Relaxed structures from a DFT study of C on Si's site next to P on Si's site in SiO2 (P3221)

They can include metastable forms and reference structures, such as a clean host or a free molecule. Learned potentials proposed many of the starting structures, and made any amorphous part.

A periodic cell (CO96PSi46, charge +1), relaxed in HSE06:
144
Lattice="-12.4556 4.3147 0 -2.4911 -12.9442 0 7.4733 4.3147 10.9336" pbc="T T T"
Si -3.64 -6.405 0.027
Si -11.184 -2.103 0.026
Si -1.207 -2.038 0.01
Si -8.746 2.208 0.008
O -4.782 -10.393 0.729
O -12.201 -6.286 0.668
O -7.237 -6.079 0.67
O -9.754 -1.852 0.718
O -4.771 -1.746 0.704
O -12.235 2.548 0.721
O -7.373 2.643 0.705
O -2.254 -6.042 0.761
O -4.85 1.91 1.046
O -2.292 -11.199 1.072
O -9.694 -6.859 1.13
O -4.748 -6.807 1.125
O -12.255 -2.558 1.145
O -7.247 -2.541 1.11
O -2.28 -2.482 1.118
O -9.805 1.715 1.097
Si -3.706 -10.898 1.811
Si -11.116 -6.619 1.834
Si -6.181 -6.539 1.805
Si -8.661 -2.274 1.829
Si -3.712 -2.243 1.812
Si -6.248 2.172 1.799
Si -1.211 -6.567 1.869
Si -11.199 2.048 1.854
O -6.667 -7.907 2.502
O -4.19 -3.625 2.479
O -1.716 0.665 2.463
O -6.719 0.796 2.491
O -11.588 -7.964 2.574
O -1.753 -7.918 2.556
O -9.12 -3.626 2.569
O 0.742 -3.6 2.576
O -11.007 -5.42 2.905
O -6.067 -5.392 2.938
O -8.509 -1.085 2.909
O 1.464 -1.101 2.938
O -6.091 3.318 2.925
O -3.529 -9.781 2.956
O -1.063 -5.439 3.006
O -3.585 -1.119 2.96
Si -7.575 -8.585 3.645
Si -5.076 -4.326 3.627
Si -7.578 0.019 3.619
Si -2.63 -0.002 3.609
Si -2.636 -8.654 3.688
Si -10.083 -4.324 3.656
Si -0.15 -4.323 3.709
Si -10.057 4.3 3.677
O -11.056 -3.23 4.329
O -3.557 1.097 4.321
O -8.399 -7.457 4.443
O -5.949 -3.222 4.413
O -1.108 -3.245 4.436
O -8.528 1.065 4.386
O 1.451 1.084 4.37
O -3.599 -7.615 4.468
O -4.101 -5.051 4.683
O -6.582 -0.686 4.683
O -1.646 -0.668 4.698
O -4.146 3.609 4.718
O -1.653 -9.339 4.764
O -9.158 -4.991 4.805
O 0.823 -5.008 4.793
O -9.132 3.596 4.787
Si -3.669 2.253 5.436
Si -3.655 -6.363 5.49
Si 1.311 -6.393 5.458
Si -6.116 -2.017 5.457
Si -1.193 -2.002 5.453
Si -8.657 2.23 5.492
Si 1.32 2.248 5.481
Si -8.621 -6.313 5.552
O -2.209 -6.124 6.149
O -9.687 -1.845 6.101
O -4.661 -1.663 6.147
O -2.238 2.508 6.128
O 0.224 -1.752 6.156
O -7.234 2.489 6.195
O 2.748 2.515 6.174
O -7.247 -5.975 6.368
O 0.275 -6.847 6.609
O 2.715 -2.527 6.597
O -7.173 -2.437 6.596
O -2.303 -2.34 6.603
O -4.725 1.8 6.567
O 0.249 1.799 6.605
O -7.212 6.115 6.625
O -4.719 -6.659 6.686
Si -1.162 -6.586 7.286
Si -8.635 -2.228 7.255
P -3.709 -2.226 7.26
Si 1.285 -2.238 7.273
Si -6.135 2.071 7.293
Si -1.191 2.068 7.27
Si 3.808 2.072 7.305
Si -6.13 -6.492 7.402
O -4.159 -3.483 7.843
O 0.762 -3.6 7.943
O -1.667 -7.949 7.983
O -9.102 -3.572 8.014
O -1.691 0.717 7.996
O 3.322 0.713 8.012
O -6.585 0.724 8.053
O -4.081 5.101 8.127
O 3.897 -5.334 8.319
O -3.594 -1.058 8.29
O -1.052 -5.441 8.415
O 1.416 -1.08 8.383
O -1.097 3.246 8.372
O -5.98 3.273 8.356
O 3.943 3.255 8.393
O -6.004 -5.362 8.661
Si 2.392 -8.595 9.105
Si -0.118 -4.314 9.084
Si -7.524 -0.065 9.094
Si -2.633 0.005 9.084
Si 2.392 -0.021 9.104
Si -0.128 4.313 9.084
Si -5.077 4.33 9.153
C -5.487 -4.658 9.583
O 1.447 -7.518 9.838
O -1.064 -3.243 9.82
O -3.594 1.06 9.826
O -1.058 5.457 9.775
O -6.089 -3.577 9.89
O 1.474 1.068 9.853
O -6.034 5.415 9.852
O 4.083 -3.353 9.988
O -6.553 -0.998 10.003
O 3.35 -0.796 10.141
O 0.877 -4.969 10.166
O -1.736 -0.75 10.179
O 0.764 3.596 10.214
O 5.83 3.636 10.204
O -4.466 -5.027 10.264
O -4.178 3.588 10.263
Si 1.285 -6.329 10.917
Si -6.148 -2.229 10.926
Si -1.187 -2.075 10.917
Si 1.29 2.249 10.931

A periodic cell (CO96PSi46, charge +1), relaxed in DD-r2SCAN (41.7% exact exchange):
144
Lattice="-12.2604 4.2471 0 -2.4521 -12.7414 0 7.3562 4.2471 10.7833" pbc="T T T"
Si -3.57 -6.279 0.021
Si -10.983 -2.048 0.016
Si -1.172 -1.983 0.007
O -11.956 -6.18 0.609
O -7.069 -5.995 0.625
O -4.634 -1.722 0.641
O -4.643 -10.242 0.666
O -2.157 -5.963 0.692
O -9.539 -1.821 0.657
O -11.988 2.516 0.66
O -7.2 2.595 0.65
O -2.196 -11.046 1.1
O -9.49 -6.767 1.138
O -7.07 -2.499 1.131
O -9.597 1.695 1.112
O -4.713 1.873 1.073
O -4.615 -6.702 1.155
O -11.999 -2.514 1.163
O -2.184 -2.438 1.151
Si -3.626 -10.759 1.782
Si -10.924 -6.546 1.795
Si -6.062 -6.463 1.783
Si -1.169 -6.491 1.832
Si -8.501 -2.261 1.797
Si -3.635 -2.228 1.782
Si -11.01 1.99 1.817
Si -6.128 2.114 1.771
O -6.569 -7.828 2.439
O -4.144 -3.607 2.399
O -1.71 0.612 2.396
O -6.624 0.741 2.42
O -11.437 -7.893 2.476
O -1.732 -7.845 2.467
O -8.996 -3.614 2.484
O 0.7 -3.592 2.478
O -3.494 -9.668 2.942
O -10.85 -5.387 2.894
O -5.992 -5.346 2.932
O -8.39 -1.111 2.906
O 1.409 -1.136 2.94
O -6.014 3.229 2.916
O -1.082 -5.395 2.991
O -3.559 -1.139 2.952
Si -2.614 -8.518 3.624
Si -7.479 -8.448 3.597
Si -9.95 -4.259 3.594
Si -5.02 -4.252 3.57
Si -0.18 -4.256 3.641
Si -7.48 0.02 3.569
Si -2.622 0 3.558
Si -9.928 4.23 3.613
O -10.912 -3.142 4.215
O -3.534 1.127 4.214
O -3.556 -7.444 4.35
O -8.295 -7.291 4.333
O -5.881 -3.121 4.3
O -1.115 -3.149 4.324
O -8.422 1.097 4.278
O 1.404 1.11 4.252
O -1.65 -9.151 4.731
O -4.054 -4.916 4.655
O 0.784 -4.892 4.745
O -6.501 -0.625 4.668
O -1.66 -0.613 4.681
O -4.11 3.599 4.707
O -9.042 -4.864 4.772
O -9.01 3.59 4.75
Si 1.296 -6.274 5.364
Si -3.582 -6.237 5.406
Si -6.015 -1.965 5.385
Si -1.169 -1.952 5.377
Si -8.506 2.226 5.407
Si -3.601 2.238 5.361
Si 1.312 2.232 5.394
Si -8.475 -6.184 5.471
O -2.131 -6.02 6.031
O -9.5 -1.817 5.964
O 0.257 -1.728 6.04
O -2.156 2.464 6.004
O 2.75 2.471 6.043
O -4.556 -1.655 6.056
O -7.069 2.459 6.058
O -7.087 -5.862 6.24
O 0.312 -6.75 6.535
O 2.72 -2.481 6.536
O -7.031 -2.411 6.532
O -2.232 -2.326 6.545
O -4.601 1.759 6.515
O 0.29 1.755 6.535
O -4.601 -6.572 6.611
O -7.053 6.02 6.567
Si -8.504 -2.229 7.14
Si -1.13 -6.511 7.18
P -3.639 -2.237 7.165
Si 1.278 -2.232 7.169
Si -6.029 2.01 7.185
Si -1.157 1.999 7.163
Si 3.757 2.007 7.197
Si -6.016 -6.4 7.291
O -4.1 -3.501 7.694
O -1.668 -7.871 7.825
O -8.997 -3.579 7.843
O 0.738 -3.6 7.784
O -1.689 0.645 7.833
O 3.244 0.644 7.848
O -6.522 0.659 7.878
O -4.048 4.992 7.967
O 3.793 -5.312 8.236
O -3.551 -1.118 8.23
O -1.045 -5.408 8.335
O 1.368 -1.119 8.312
O -1.095 3.134 8.292
O 3.843 3.147 8.318
O -5.912 3.169 8.28
O -5.913 -5.317 8.568
Si 2.319 -8.47 8.97
Si -0.133 -4.252 8.952
Si -7.45 -0.07 8.955
Si -2.612 -0.008 8.957
Si 2.324 -0.023 8.974
Si -0.151 4.238 8.953
Si -5.022 4.261 9.02
C -5.403 -4.574 9.447
O 1.396 -7.359 9.65
O -1.064 -3.147 9.628
O -3.556 1.076 9.649
O -1.072 5.396 9.597
O -5.999 -3.493 9.715
O 1.418 1.1 9.659
O -5.966 5.363 9.683
O 3.971 -3.249 9.781
O -6.487 -0.942 9.906
O -4.394 -4.915 10.14
O 0.844 -4.846 10.067
O -1.719 -0.694 10.084
O 3.268 -0.724 10.055
O -4.121 3.572 10.146
O 0.739 3.588 10.109
O 5.712 3.619 10.093
Si 1.287 -6.211 10.76
Si -6.033 -2.181 10.771
Si -1.146 -2.026 10.761
Si 1.292 2.24 10.772
Si -1.232 6.438 10.778

A periodic cell (CO96PSi46, charge +1), relaxed in r2SCAN:
144
Lattice="-12.2978 4.2601 0 -2.4596 -12.7802 0 7.3787 4.2601 10.8319" pbc="T T T"
Si -3.577 -6.28 0.023
Si -11.01 -2.046 0.015
Si -1.174 -1.981 0.01
O -4.626 -10.259 0.639
O -11.964 -6.183 0.594
O -7.063 -6.006 0.609
O -9.54 -1.817 0.635
O -4.62 -1.717 0.619
O -12.003 2.532 0.646
O -7.195 2.612 0.631
O -2.134 -5.97 0.671
O -2.176 -11.092 1.135
O -9.602 1.691 1.136
O -4.697 1.867 1.099
O -9.491 -6.799 1.17
O -4.6 -6.729 1.189
O -12.007 -2.534 1.191
O -7.063 -2.514 1.16
O -2.167 -2.461 1.182
Si -3.635 -10.8 1.79
Si -10.95 -6.578 1.808
Si -6.074 -6.495 1.796
Si -1.165 -6.523 1.839
Si -8.521 -2.279 1.805
Si -3.643 -2.246 1.791
Si -11.04 1.983 1.825
Si -6.137 2.107 1.779
O -6.59 -7.885 2.429
O -1.742 -7.901 2.449
O -4.169 -3.645 2.387
O -1.731 0.589 2.379
O -6.646 0.711 2.406
O -11.479 -7.951 2.463
O -9.028 -3.656 2.471
O 0.699 -3.638 2.463
O -10.906 -5.424 2.936
O -8.44 -1.134 2.944
O -3.531 -9.715 2.978
O -6.035 -5.384 2.974
O -1.108 -5.434 3.028
O -3.594 -1.161 2.989
O 1.388 -1.162 2.98
O -6.051 3.216 2.953
Si -7.512 -8.476 3.615
Si -2.633 -8.544 3.637
Si -9.991 -4.272 3.612
Si -5.051 -4.264 3.589
Si -7.515 0.02 3.585
Si -2.646 0.002 3.573
Si -9.973 4.241 3.63
Si -0.191 -4.272 3.656
O -10.965 -3.134 4.214
O 1.383 1.132 4.245
O -3.571 1.15 4.212
O -3.587 -7.446 4.342
O -8.346 -7.294 4.324
O -5.93 -3.113 4.299
O -1.137 -3.14 4.319
O -8.471 1.121 4.271
O -4.068 -4.896 4.7
O -6.525 -0.596 4.714
O -1.666 -0.582 4.718
O -1.659 -9.151 4.773
O 0.784 -4.879 4.788
O -9.072 -4.849 4.816
O -9.046 3.632 4.798
O -4.126 3.641 4.759
Si 1.308 -6.283 5.39
Si -3.584 -6.243 5.428
Si -6.028 -1.96 5.414
Si -1.159 -1.942 5.396
Si -8.526 2.244 5.431
Si 1.321 2.248 5.416
Si -3.605 2.255 5.388
Si -8.495 -6.194 5.494
O -2.108 -6.028 6.035
O -9.501 -1.812 5.97
O 0.295 -1.719 6.038
O -2.134 2.478 6.01
O 2.786 2.487 6.043
O -4.539 -1.649 6.06
O -7.06 2.48 6.056
O -7.08 -5.869 6.243
O 0.341 -6.78 6.588
O 2.761 -2.502 6.592
O -7.024 -2.424 6.593
O -2.197 -2.332 6.603
O 0.319 1.748 6.586
O -4.587 1.755 6.571
O -7.048 6.027 6.618
O -4.585 -6.607 6.661
Si -1.127 -6.541 7.212
P -3.639 -2.265 7.195
Si -8.524 -2.248 7.175
Si 1.291 -2.249 7.201
Si -6.044 2.006 7.215
Si -1.153 1.99 7.195
Si 3.774 2.002 7.226
Si -6.025 -6.432 7.319
O -4.108 -3.557 7.693
O -1.677 -7.924 7.836
O 0.729 -3.636 7.791
O -1.698 0.613 7.845
O -9.026 -3.624 7.855
O -6.555 0.631 7.883
O 3.247 0.617 7.858
O -4.067 4.979 7.978
O 3.776 -5.35 8.302
O -3.585 -1.152 8.299
O -5.959 3.159 8.342
O -1.072 -5.442 8.396
O 1.352 -1.143 8.375
O -1.118 3.12 8.354
O 3.83 3.138 8.376
O -5.945 -5.35 8.621
Si 2.313 -8.498 9.009
Si -0.149 -4.262 8.991
Si -7.492 -0.066 8.994
Si -2.631 -0.012 8.999
Si 2.317 -0.019 9.015
Si -0.163 4.249 8.992
Si -5.052 4.273 9.061
C -5.428 -4.577 9.493
O -1.094 -3.137 9.65
O -1.099 5.429 9.614
O 1.378 -7.361 9.665
O -6.037 -3.477 9.733
O -3.59 1.095 9.669
O 1.394 1.128 9.674
O -6.009 5.397 9.704
O 3.95 -3.229 9.795
O -6.514 -0.906 9.982
O 0.842 -4.828 10.132
O 3.271 -0.683 10.133
O -4.407 -4.899 10.209
O -1.727 -0.666 10.159
O -4.138 3.61 10.214
O 0.737 3.634 10.18
O 5.719 3.657 10.165
Si 1.299 -6.217 10.804
Si -6.044 -2.17 10.828
Si -1.143 -2.022 10.813
Si 1.301 2.261 10.82
Si -1.228 6.465 10.824
